Relaxed structures from a DFT study of these cases:
- an O vacancy near the interface of amorphous Al2O3 on amorphous InGa3Zn2O8
- an O vacancy with added N near the interface of amorphous Al2O3 on amorphous InGa3Zn2O8

They can include metastable forms and reference structures, such as a clean host or a free molecule. Learned potentials proposed many of the starting structures, and made any amorphous part.

A periodic cell (Al52Ga30In10NO157Zn20, charge +2, net moment 1 μB), relaxed in r2SCAN:
270
Lattice="11 0 0 0 11 0 0 0 25.3497" pbc="T T T"
O 7.901 9.408 0.245
Ga 8.386 3.907 0.252
O 0.319 9.933 0.305
In 2.541 3.921 0.443
Zn 7.618 0.371 0.742
Zn 3.647 0.69 0.721
O 5.609 7.186 0.674
Ga 9.621 9.119 0.942
Ga 5.562 5.237 0.984
Ga 3.458 7.348 1.036
O 5.837 3.225 1.229
O 3.705 5.476 1.198
O 8.972 5.469 1.163
O 1.546 7.749 1.228
In 0.008 6.212 1.269
O 9.01 2.822 1.63
O 3.035 2.316 1.679
Zn 10.953 2.894 1.718
O 3.337 10.095 1.732
O 0.407 1.017 1.8
Zn 1.48 9.734 1.921
O 9.018 10.587 2.144
O 6.293 0.379 2.183
O 0.81 4.489 2.334
O 9.877 7.814 2.326
Ga 6.051 2.117 2.641
O 6.026 5.529 2.816
Zn 8.322 6.414 2.768
O 3.968 7.817 2.805
O 7.266 8.014 3.043
Ga 10.314 0.407 3.179
Zn 8.712 3.676 3.29
Ga 5.652 7.297 3.373
In 7.311 10.023 3.444
Ga 2.834 2.037 3.453
Ga 3.893 9.875 3.455
O 0.401 9.854 3.605
O 4.654 2.567 3.872
Zn 4.767 4.592 3.895
O 0.958 6.74 3.872
Ga 10.722 8.102 3.946
O 7.283 2.481 3.966
O 2.909 0.368 4.118
Ga 1.273 4.843 4.084
O 10.001 1.88 4.299
O 8.727 5.25 4.31
Zn 2.784 7.175 4.326
O 5.46 9.77 4.396
O 1.775 2.989 4.57
O 3.132 5.261 4.738
O 8.643 10.703 4.926
O 3 8.934 5.041
Zn 1.654 10.377 5.111
Ga 8.294 1.537 5.23
O 5.248 7.235 5.205
Ga 5.456 2.466 5.584
O 5.863 4.28 5.636
O 9.987 7.997 5.588
Zn 10.672 2.941 5.847
O 0.493 4.72 5.81
Ga 4.68 8.873 5.982
O 6.639 1.185 6.154
In 7.775 4.984 6.181
Zn 4.731 5.879 6.391
O 8.735 2.886 6.527
In 2.409 3.882 6.532
Zn 10.697 6.348 6.545
In 9.043 9.54 6.649
O 0.571 10.315 6.638
O 4.002 2.456 6.74
O 4.524 10.459 6.995
O 6.998 9.142 7.155
O 0.908 2.505 7.414
O 1.338 7.041 7.366
Ga 6.303 10.825 7.411
O 9.127 5.791 7.477
O 6.249 6.011 7.646
Zn 1.439 0.632 7.704
Ga 0.881 8.748 7.655
O 3.619 5.109 7.769
O 4.186 8.03 7.771
O 8.726 0.199 8.056
O 10.13 8.779 8.311
Ga 4.361 1.895 8.446
In 7.948 2.204 8.473
Ga 3.811 9.784 8.648
O 6.039 1.171 8.719
Zn 2.797 6.737 8.696
O 3.053 0.709 8.845
In 6.122 7.84 8.766
Ga 5.333 4.823 8.922
O 2.004 9.429 8.901
O 7.034 4.013 9.023
Ga 0.273 2.736 9.168
Zn 8.72 5.086 9.194
O 0.172 0.864 9.564
O 9.569 3.246 9.556
O 5.42 9.697 9.638
O 4.403 3.284 9.662
O 1.478 3.956 9.825
Ga 9.525 7.908 9.75
Ga 9.502 10.987 9.777
O 7.772 7.423 9.916
O 4.832 6.293 9.991
Zn 1.788 10.993 10.293
O 9.982 6.234 10.414
O 8.114 1.047 10.487
Zn 6.21 0.246 10.584
O 1.996 6.872 10.604
Ga 2.953 3.299 10.775
O 9.805 9.458 10.851
In 0.672 5.34 11.27
O 2.865 9.806 11.315
O 2.326 1.694 11.424
Zn 8.214 6.431 11.566
In 9.043 2.638 11.684
Ga 4.344 6.244 11.75
Ga 2.128 8.26 11.828
O 5.159 1.014 12.029
O 8.068 4.543 12.045
O 3.269 4.668 12.016
O 10.943 3.443 12.177
Zn 3.533 0.164 12.507
O 10.253 0.913 12.517
O 6.082 6.48 12.548
Ga 0.973 1.541 12.734
Ga 9.862 9.159 12.694
O 3.531 7.499 12.866
O 8.463 7.878 12.875
O 0.564 8.259 12.939
Al 6.83 4.946 13.187
O 7.853 1.836 13.273
Ga 6.054 1.932 13.311
O 5.595 3.719 13.408
O 0.377 5.572 13.367
O 1.855 0.059 13.529
Ga 6.752 8.179 13.568
Zn 3.637 3.893 13.74
O 6.509 9.969 13.728
O 1.699 2.771 13.952
Al 0.286 3.898 13.961
Ga 9.21 0.954 14.231
Al 0.598 7.029 14.271
O 9.665 10.066 14.272
O 7.388 5.674 14.709
Al 3.707 7.525 14.677
N 10.037 2.649 14.857
O 4.156 5.726 14.984
O 5.544 1.432 15.074
O 5.698 7.64 15.068
O 3.311 9.283 15.095
O 2.064 6.872 15.188
Al 1.965 10.506 15.169
Al 6.462 10.863 15.229
O 10.233 7.319 15.315
O 3.366 3.466 15.662
O 0.961 4.35 15.721
Al 5.793 5.838 15.698
O 8.079 0.362 15.837
Al 8.635 6.553 15.761
Al 9.891 9.069 15.754
Al 1.717 2.581 15.862
Al 2.568 5.242 15.872
O 10.904 2.029 16.014
O 8.205 8.335 16.009
O 2.409 0.955 16.091
O 0.589 9.732 16.071
Al 4.876 2.7 16.212
O 5.872 4.166 16.482
O 5.72 9.873 16.471
Al 9.774 3.439 16.561
O 9.019 5.073 16.691
Al 6.549 8.293 16.744
Al 4.07 9.365 16.704
O 8.128 2.781 17.072
O 6.861 6.429 17.102
O 4.253 7.68 17.132
Al 7.405 4.373 17.345
Al 8.06 1.095 17.467
O 2.699 5.372 17.621
O 4.45 1.936 17.702
O 2.939 10.164 17.68
O 1.686 2.639 17.832
Al 1.152 9.626 17.815
Al 2.806 1.005 17.965
Al 3.022 7.027 18.209
O 1.529 7.943 18.215
O 6.645 0.562 18.349
O 10.355 3.457 18.281
O 10.365 9.116 18.315
Al 1.413 4.377 18.439
O 9.491 0.78 18.479
O 6.957 8.568 18.455
O 1.037 0.264 18.622
Al 0.05 1.827 18.612
O 0.246 5.693 18.612
Al 7.387 6.859 18.9
O 7.653 4.804 19.046
O 9.134 6.836 19.01
Al 10.898 7.428 18.978
Al 9.6 5.039 19.056
Al 5.274 1.551 19.251
Al 6.51 10.075 19.413
Al 9.583 10.253 19.436
O 3.542 0.915 19.707
O 3.591 6.813 19.846
O 4.885 9.348 19.753
O 6.1 2.934 20.143
O 2.049 4.276 20.145
O 6.105 6.46 20.072
O 0.609 1.94 20.307
O 8.073 10.028 20.285
Al 1.114 0.181 20.53
Al 6.275 4.719 20.539
O 2.203 9.744 20.618
O 5.883 0.484 20.66
O 0.317 7.47 20.71
Al 5.021 7.803 20.686
Al 3.883 10.454 20.737
O 9.914 4.719 20.755
Al 3.08 5.527 20.913
O 10.544 10.413 20.864
Al 1.456 3.05 21.314
O 4.523 4.633 21.43
Al 6.71 1.847 21.506
Al 0.186 5.834 21.626
Al 1.836 8.171 21.584
O 6.402 8.547 21.685
O 3.72 8.248 21.923
O 8.382 2.371 21.993
O 7.311 4.913 22.045
O 1.944 6.29 22.011
Al 7.755 9.598 21.974
Al 8.978 4.219 22.195
O 1.168 0.434 22.321
O 2.84 2.467 22.294
O 0.578 4.026 22.448
O 4.054 10.946 22.52
Al 4.275 3.416 22.697
Al 10.763 10.227 22.663
O 9.908 6.041 22.842
O 9.24 9.08 22.779
O 7.248 0.123 22.898
O 5.757 2.474 22.87
Al 2.634 0.85 23.099
O 0.943 8.859 23.076
O 5.135 6.459 23.376
Al 8.585 1.413 23.502
Al 6.706 5.8 23.466
Al 4.32 7.973 23.533
Al 9.372 7.494 23.599
Al 5.515 10.862 23.566
O 10.08 0.523 23.92
O 9.36 3.75 23.967
Al 0.122 4.006 24.114
O 7.693 7.147 24.071
O 5.519 9.185 24.156
O 4.158 3.549 24.45
O 2.203 0.583 24.746
O 2.995 8.042 24.675
Al 5.799 2.639 24.798
O 6.722 4.608 24.833
Al 1.169 8.418 24.822
O 5.201 0.915 24.931
O 7.617 1.957 24.895
O 1.004 5.211 25.025
O 10.386 7.733 25.029
O 0.61 2.635 25.12
Al 6.696 8.231 25.103
Al 0.497 0.79 25.277

A periodic cell (Al52Ga30In10NO157Zn20, charge +1), relaxed in HSE06:
270
Lattice="11 0 0 0 11 0 0 0 25.3497" pbc="T T T"
Ga 8.387 3.96 0.244
O 7.889 9.394 0.232
O 0.305 9.934 0.288
In 2.553 3.922 0.414
Zn 7.558 0.338 0.717
Zn 3.63 0.706 0.698
O 5.619 7.202 0.672
Ga 9.608 9.119 0.931
Ga 5.561 5.255 0.959
Ga 3.47 7.355 0.986
O 3.706 5.485 1.133
O 5.83 3.218 1.211
O 8.972 5.513 1.154
O 1.544 7.747 1.188
In 0.004 6.223 1.254
O 9 2.88 1.617
O 3.007 2.333 1.675
Zn 10.945 2.911 1.674
O 3.312 10.132 1.739
O 0.37 1.028 1.759
Zn 1.466 9.723 1.895
O 8.997 10.576 2.144
O 6.289 0.387 2.2
O 0.766 4.508 2.34
O 9.885 7.828 2.32
Ga 6.056 2.129 2.633
O 6.005 5.539 2.791
Zn 8.323 6.437 2.774
O 3.961 7.832 2.752
Ga 10.299 0.42 3.141
O 7.26 8.026 3.073
Zn 8.691 3.695 3.293
Ga 5.635 7.311 3.333
Ga 3.881 9.903 3.447
Ga 2.839 2.055 3.454
In 7.298 10.029 3.455
O 0.387 9.874 3.586
O 4.659 2.583 3.863
Zn 4.777 4.617 3.913
O 0.95 6.759 3.869
Ga 10.722 8.12 3.945
O 7.283 2.482 3.959
O 2.909 0.391 4.123
Ga 1.265 4.852 4.073
O 9.994 1.861 4.297
O 8.688 5.263 4.321
Zn 2.8 7.165 4.269
O 5.442 9.767 4.386
O 1.766 2.988 4.568
O 3.103 5.247 4.685
O 8.603 10.703 4.949
O 2.972 8.938 4.99
Zn 1.636 10.379 5.086
Ga 8.29 1.541 5.226
O 5.171 7.226 5.152
Ga 5.451 2.485 5.578
O 5.874 4.288 5.641
O 9.997 8.034 5.591
O 0.497 4.726 5.798
Zn 10.668 2.949 5.853
Ga 4.624 8.852 5.947
O 6.622 1.195 6.135
In 7.773 4.997 6.203
Zn 4.764 5.899 6.431
O 8.73 2.875 6.527
In 2.416 3.896 6.505
Zn 10.705 6.361 6.543
O 4.007 2.463 6.739
In 9.054 9.563 6.668
O 0.613 10.319 6.657
O 4.501 10.435 6.967
O 7.028 9.176 7.189
O 0.918 2.529 7.429
O 1.322 7.058 7.399
Ga 6.265 10.828 7.356
O 9.151 5.765 7.474
Zn 1.446 0.658 7.714
O 6.276 6.016 7.678
O 4.189 8.023 7.746
Ga 0.883 8.764 7.688
O 3.6 5.098 7.762
O 8.804 0.228 8.067
O 10.129 8.785 8.327
Ga 4.37 1.905 8.444
In 7.959 2.182 8.483
Ga 3.816 9.767 8.627
O 6.041 1.144 8.697
Zn 2.788 6.705 8.697
In 6.124 7.842 8.745
O 3.073 0.705 8.837
Ga 5.371 4.826 8.927
O 2.024 9.42 8.928
O 7.044 3.963 9.045
Ga 0.287 2.736 9.183
Zn 8.727 5.049 9.174
O 0.205 0.869 9.587
O 9.582 3.224 9.572
O 5.396 9.676 9.638
O 4.4 3.286 9.655
Ga 9.507 7.917 9.761
Ga 9.534 10.996 9.795
O 1.469 3.953 9.878
O 7.751 7.482 9.941
O 4.834 6.282 10.002
Zn 1.835 10.998 10.303
O 9.947 6.237 10.421
O 8.13 1.036 10.497
Zn 6.209 0.23 10.569
O 1.974 6.847 10.636
Ga 2.965 3.307 10.789
O 9.812 9.459 10.871
In 0.623 5.341 11.284
O 2.346 1.698 11.45
O 2.843 9.79 11.365
Zn 8.158 6.434 11.555
In 9.047 2.636 11.696
Ga 4.363 6.233 11.762
Ga 2.131 8.231 11.854
O 3.326 4.65 12.031
O 5.188 0.987 12.052
O 8.063 4.537 12.06
O 10.918 3.465 12.203
Zn 3.557 0.134 12.533
O 10.28 0.93 12.545
O 6.093 6.463 12.57
Ga 9.862 9.132 12.708
Ga 1.005 1.526 12.767
O 3.543 7.481 12.885
O 8.458 7.87 12.888
O 0.562 8.244 12.962
Al 6.843 4.932 13.214
O 7.872 1.821 13.281
Ga 6.076 1.91 13.333
O 5.625 3.696 13.449
O 0.391 5.568 13.383
O 1.888 0.066 13.577
Ga 6.767 8.174 13.605
Zn 3.668 3.901 13.763
O 6.511 9.958 13.765
O 1.701 2.779 13.966
Al 0.287 3.895 13.976
Ga 9.225 0.953 14.242
Al 0.602 7.018 14.293
O 9.664 10.058 14.276
O 7.394 5.669 14.73
Al 3.716 7.52 14.701
N 10.06 2.634 14.894
O 4.164 5.722 15.002
O 5.557 1.421 15.096
O 5.711 7.63 15.089
O 3.333 9.276 15.114
O 2.073 6.867 15.2
Al 1.992 10.504 15.213
O 10.231 7.311 15.329
Al 6.471 10.851 15.262
O 3.379 3.465 15.677
O 0.978 4.356 15.728
Al 5.8 5.837 15.717
Al 8.632 6.548 15.79
Al 9.899 9.064 15.755
O 8.084 0.358 15.857
Al 1.725 2.594 15.874
Al 2.577 5.241 15.886
O 10.916 2.045 16.022
O 8.217 8.332 16.029
O 2.415 0.974 16.107
O 0.591 9.728 16.075
Al 4.883 2.693 16.231
O 5.875 4.165 16.501
O 5.729 9.852 16.495
Al 9.763 3.426 16.581
O 9.019 5.06 16.698
Al 4.082 9.345 16.733
Al 6.569 8.287 16.776
O 8.121 2.773 17.088
O 6.879 6.423 17.111
O 4.24 7.654 17.125
Al 7.409 4.369 17.358
Al 8.05 1.086 17.49
O 2.696 5.369 17.632
O 2.913 10.161 17.644
O 4.456 1.924 17.715
O 1.688 2.648 17.843
Al 1.147 9.62 17.821
Al 2.807 1 17.97
Al 3.016 7.022 18.22
O 1.525 7.938 18.217
O 10.356 3.458 18.289
O 10.37 9.114 18.316
O 6.647 0.536 18.374
Al 1.411 4.38 18.448
O 9.512 0.792 18.457
O 6.958 8.539 18.488
O 1.039 0.266 18.618
Al 0.063 1.833 18.606
O 0.242 5.69 18.613
Al 7.389 6.838 18.929
O 9.138 6.827 19.015
Al 10.897 7.425 18.983
O 7.66 4.798 19.054
Al 9.603 5.036 19.066
Al 5.278 1.514 19.26
Al 9.605 10.276 19.42
Al 6.501 10.03 19.484
O 3.533 0.895 19.705
O 4.827 9.354 19.667
O 3.594 6.81 19.846
O 6.106 2.911 20.146
O 6.092 6.432 20.072
O 2.043 4.292 20.152
O 0.62 1.946 20.3
O 8.109 10.096 20.263
Al 1.122 0.189 20.523
Al 6.257 4.699 20.551
O 2.179 9.739 20.602
O 5.871 0.466 20.674
O 0.324 7.458 20.707
Al 5.047 7.837 20.655
Al 3.866 10.414 20.725
O 9.914 4.715 20.763
Al 3.091 5.535 20.922
O 10.558 10.42 20.851
Al 1.458 3.058 21.31
O 4.514 4.602 21.418
Al 6.715 1.826 21.508
O 6.412 8.624 21.548
Al 0.196 5.832 21.627
Al 1.838 8.172 21.572
O 3.724 8.29 21.887
Al 7.755 9.602 21.927
O 8.38 2.374 22
O 7.301 4.905 22.045
O 1.954 6.3 22.014
Al 8.967 4.224 22.197
O 1.162 0.437 22.311
O 2.833 2.465 22.288
O 0.588 4.038 22.444
O 4.04 10.95 22.504
Al 10.759 10.226 22.643
Al 4.278 3.394 22.688
O 9.915 6.051 22.833
O 9.235 9.085 22.752
O 7.249 0.127 22.878
O 5.758 2.458 22.867
Al 2.627 0.847 23.084
O 0.936 8.862 23.059
O 5.114 6.451 23.346
Al 6.674 5.808 23.449
Al 8.571 1.397 23.494
Al 4.322 7.965 23.49
Al 5.51 10.852 23.53
Al 9.363 7.503 23.578
O 10.074 0.52 23.899
O 9.357 3.777 23.965
O 7.683 7.149 24.035
Al 0.117 4.011 24.103
O 5.514 9.181 24.123
O 4.157 3.515 24.438
O 2.996 8.058 24.642
O 2.191 0.587 24.728
Al 5.805 2.616 24.791
O 6.721 4.623 24.83
Al 1.161 8.423 24.8
O 5.208 0.89 24.918
O 7.615 1.94 24.887
O 1.001 5.194 25.033
O 10.375 7.742 25.01
O 0.604 2.634 25.09
Al 6.683 8.226 25.064
Al 0.483 0.791 25.249

A periodic cell (Al52Ga30In10NO157Zn20, net moment 1 μB), relaxed in HSE06:
270
Lattice="11 0 0 0 11 0 0 0 25.3497" pbc="T T T"
Ga 8.368 3.929 0.217
O 7.861 9.358 0.224
O 0.277 9.895 0.27
In 2.527 3.894 0.393
Zn 7.522 0.301 0.69
Zn 3.591 0.688 0.672
O 5.612 7.185 0.708
Ga 5.54 5.236 0.944
Ga 9.579 9.082 0.924
Ga 3.43 7.325 0.984
O 3.682 5.459 1.119
O 8.936 5.486 1.146
O 5.781 3.186 1.193
In 10.966 6.185 1.236
O 1.505 7.71 1.179
O 8.983 2.857 1.597
O 0.339 0.992 1.727
O 2.965 2.311 1.673
Zn 10.931 2.88 1.653
O 3.277 10.131 1.746
Zn 1.436 9.692 1.881
O 8.975 10.539 2.138
O 6.277 0.357 2.19
O 0.725 4.486 2.35
O 9.869 7.797 2.328
Ga 6.044 2.102 2.611
O 3.924 7.82 2.745
O 5.984 5.515 2.78
Zn 8.297 6.418 2.768
Ga 10.285 0.387 3.123
O 7.239 8.006 3.099
Zn 8.68 3.684 3.269
Ga 5.606 7.293 3.306
Ga 2.822 2.03 3.456
Ga 3.843 9.894 3.456
In 7.281 10.011 3.466
O 0.37 9.844 3.585
O 4.651 2.548 3.856
O 7.281 2.453 3.931
Zn 4.766 4.583 3.899
O 0.946 6.74 3.899
Ga 10.706 8.088 3.96
O 2.862 0.371 4.14
Ga 1.256 4.831 4.08
O 10.008 1.829 4.28
O 8.688 5.245 4.305
Zn 2.802 7.145 4.29
O 5.412 9.766 4.386
O 1.757 2.967 4.577
O 3.099 5.218 4.664
O 8.608 10.676 4.948
O 2.948 8.928 5.008
O 5.124 7.226 5.134
Zn 1.589 10.348 5.112
Ga 8.305 1.523 5.2
Ga 5.473 2.466 5.561
O 5.901 4.269 5.615
O 10.03 8.032 5.636
O 0.521 4.706 5.824
Zn 10.703 2.911 5.861
Ga 4.602 8.854 5.956
O 6.64 1.172 6.114
In 7.803 4.98 6.207
Zn 4.803 5.868 6.402
O 8.755 2.86 6.485
In 2.434 3.869 6.521
Zn 10.744 6.344 6.587
O 4.045 2.453 6.741
In 9.109 9.581 6.7
O 0.582 10.306 6.702
O 4.53 10.445 6.979
O 7.089 9.186 7.23
Ga 6.299 10.826 7.363
O 0.956 2.482 7.45
O 9.179 5.735 7.466
O 1.313 7.075 7.498
O 6.301 6.028 7.645
O 3.627 5.097 7.729
Zn 1.494 0.612 7.777
O 4.213 8.054 7.766
Ga 0.852 8.77 7.79
O 8.87 0.269 8.075
Ga 4.444 1.928 8.45
In 8.041 2.213 8.465
O 10.108 8.875 8.482
O 6.122 1.163 8.694
Zn 2.881 6.714 8.69
Ga 3.859 9.79 8.655
In 6.17 7.833 8.769
O 3.152 0.744 8.889
Ga 5.44 4.84 8.928
O 2.04 9.534 8.917
O 7.114 3.99 9.015
Ga 0.368 2.754 9.224
Zn 8.776 5.124 9.23
O 9.64 3.219 9.516
O 5.465 9.698 9.63
O 0.263 0.885 9.699
O 4.491 3.306 9.654
O 1.621 3.968 9.824
Ga 9.606 10.941 9.778
Ga 9.492 7.923 9.92
O 4.857 6.302 9.958
O 7.774 7.331 9.966
Zn 1.934 0.065 10.373
O 10.061 6.247 10.354
Zn 6.298 0.239 10.556
O 8.224 1.003 10.556
O 2.123 6.932 10.64
Ga 3.082 3.357 10.828
O 9.806 9.483 10.992
In 0.745 5.433 11.15
O 2.964 9.808 11.36
O 2.45 1.768 11.539
In 9.137 2.594 11.662
Zn 7.824 6.325 11.728
Ga 4.43 6.372 11.758
O 10.989 3.551 11.949
Ga 2.194 8.287 11.925
O 3.555 4.673 12.045
O 5.323 1.012 12.061
O 8.149 4.447 12.092
O 6.067 6.915 12.414
Zn 3.697 0.136 12.547
O 10.328 1.119 12.84
Ga 1.114 1.547 12.845
Ga 9.858 9.093 12.843
O 8.492 7.854 12.945
O 3.498 7.467 12.989
O 0.629 8.317 13.017
O 0.618 5.651 13.278
Ga 6.19 1.841 13.41
O 2 0.076 13.547
Ga 6.742 8.243 13.545
O 8.031 2.066 13.573
O 5.986 3.654 13.681
Al 0.097 4.042 13.662
Zn 4.115 4.145 13.78
Al 7.776 4.109 13.791
O 6.568 10.037 13.791
O 1.338 2.871 14.072
Al 0.703 7.043 14.298
O 9.727 10.027 14.423
Ga 9.449 0.941 14.572
N 9.507 3.945 14.599
O 7.527 5.643 14.769
Al 3.757 7.499 14.826
O 4.237 5.714 15.03
O 5.54 1.359 15.124
O 5.792 7.624 15.102
O 3.392 9.296 15.103
Al 2.041 10.482 15.18
O 2.11 6.781 15.27
O 10.328 7.278 15.345
Al 6.502 10.843 15.326
O 3.345 3.435 15.514
Al 5.913 5.803 15.625
Al 8.749 6.524 15.797
O 8.093 0.378 15.917
O 10.564 1.903 15.874
Al 1.493 2.532 15.856
Al 2.603 5.132 15.908
Al 9.98 9.007 15.931
O 0.701 9.665 16.049
O 2.328 0.977 16.053
O 8.294 8.26 16.108
Al 4.843 2.701 16.175
O 0.938 4.285 16.156
Al 9.846 3.533 16.44
O 5.881 4.136 16.474
O 5.771 9.815 16.527
Al 4.11 9.363 16.74
Al 6.619 8.232 16.754
O 9.041 5.17 16.939
O 8.151 2.85 17.025
O 4.129 7.656 17.026
O 6.787 6.389 17.158
Al 7.385 4.404 17.382
Al 8.057 1.185 17.502
O 2.743 5.323 17.647
O 2.945 10.207 17.628
O 4.412 1.949 17.669
O 1.636 2.526 17.825
Al 1.197 9.623 17.786
Al 2.777 1.032 17.928
O 10.29 9.111 18.127
O 10.396 3.456 18.23
Al 1.27 4.354 18.217
Al 2.969 6.994 18.171
O 1.501 7.96 18.236
O 6.63 0.594 18.347
O 9.469 0.806 18.493
O 6.924 8.532 18.481
O 0.984 0.199 18.616
Al 0.029 1.804 18.581
O 0.208 5.739 18.564
Al 7.345 6.834 18.943
Al 9.567 5.064 18.962
Al 10.853 7.435 18.954
O 7.592 4.799 19.092
O 9.09 6.868 19.081
Al 5.239 1.544 19.218
Al 6.473 10.053 19.417
Al 9.568 10.244 19.357
O 3.51 0.924 19.669
O 4.81 9.359 19.653
O 3.557 6.824 19.802
O 1.952 4.266 20.037
O 6.061 2.912 20.13
O 6.051 6.446 20.098
O 8.07 10.075 20.23
O 0.563 1.885 20.289
Al 1.076 0.141 20.499
Al 6.23 4.703 20.526
O 5.826 0.466 20.638
Al 4.998 7.838 20.644
O 2.194 9.737 20.599
O 9.873 4.709 20.683
O 0.288 7.486 20.673
Al 3.866 10.462 20.684
Al 3.022 5.488 20.797
O 10.533 10.316 20.794
Al 1.403 3.059 21.221
O 4.451 4.595 21.377
Al 6.668 1.827 21.481
Al 0.146 5.822 21.535
Al 1.825 8.141 21.534
O 6.346 8.609 21.593
O 1.904 6.25 21.926
O 3.687 8.223 21.893
Al 7.71 9.579 21.895
O 8.341 2.351 21.978
O 7.27 4.881 22.032
Al 8.957 4.221 22.146
O 2.768 2.45 22.241
O 1.103 0.377 22.294
O 0.517 3.997 22.39
O 4.007 10.943 22.483
Al 4.217 3.384 22.647
Al 10.719 10.166 22.604
O 9.188 9.055 22.728
O 5.71 2.455 22.841
O 9.88 6.034 22.771
O 7.205 0.099 22.858
Al 2.571 0.83 23.042
O 0.9 8.808 23.039
Al 6.651 5.771 23.44
O 5.086 6.405 23.421
Al 8.529 1.363 23.463
Al 9.332 7.471 23.547
Al 4.292 7.922 23.487
Al 5.47 10.813 23.514
O 10.029 0.479 23.876
O 9.326 3.776 23.938
O 7.659 7.111 24.029
Al 0.09 3.977 24.059
O 5.465 9.152 24.139
O 4.106 3.48 24.407
O 2.963 8.026 24.642
O 2.157 0.567 24.697
Al 5.766 2.594 24.76
O 6.693 4.587 24.825
Al 1.127 8.384 24.781
O 5.18 0.863 24.901
O 7.585 1.914 24.865
O 0.968 5.155 25.014
O 10.337 7.703 24.994
O 0.564 2.602 25.062
Al 6.652 8.19 25.052
Al 0.443 0.756 25.213
